Relaxed crystal structures

ThN2 (C2/m), relaxed in r2SCAN:
{"group": "C2/m", "cell": {"a": 6.826, "b": 4.012, "c": 6.863, "beta": 95.24}, "sites": [["Th", "4i", 0.6518, 0, 0.2844], ["N", "4i", 0.6816, 0, 0.629], ["N", "4i", 0.9389, 0, 0.0619]]}

ThN2 (C2/m), relaxed in r2SCAN:
{"group": "C2/m", "cell": {"a": 6.993, "b": 3.965, "c": 6.869, "beta": 96.39}, "sites": [["Th", "4i", 0.1899, 0, 0.2156], ["N", "4i", 0.1506, 0, 0.8653], ["N", "4i", 0.4383, 0, 0.56]]}

CeN2 (C2/c), relaxed in r2SCAN:
{"group": "C2/c", "cell": {"a": 6.297, "b": 4.282, "c": 6.142, "beta": 103.4}, "sites": [["Ce", "4e", 0, 0.2431, 0.25], ["N", "8f", 0.2862, 0.1107, 0.044]]}

PrN2 (C2/c), relaxed in r2SCAN:
{"group": "C2/c", "cell": {"a": 6.548, "b": 4.212, "c": 6.485, "beta": 104.09}, "sites": [["Pr", "4e", 0, 0.2175, 0.25], ["N", "8f", 0.2879, 0.1165, 0.0434]]}

AcN2 (C2/c), relaxed in r2SCAN:
{"group": "C2/c", "cell": {"a": 6.956, "b": 4.246, "c": 6.735, "beta": 103.53}, "sites": [["Ac", "4e", 0, 0.2084, 0.25], ["N", "8f", 0.3018, 0.1357, 0.0516]]}

AcN2 (P3121), no spin, relaxed in r2SCAN:
{"group": "P3_121", "cell": {"a": 4.091, "c": 9.969}, "sites": [["Ac", "3a", 0.7456, 0, "1/3"], ["N", "6c", 0.5338, 0.8441, 0.8681]]}

AcN2 (P3121), relaxed in r2SCAN:
{"group": "P3_121", "cell": {"a": 4.094, "c": 9.961}, "sites": [["Ac", "3a", 0.7456, 0, "1/3"], ["N", "6c", 0.5344, 0.8443, 0.8682]]}
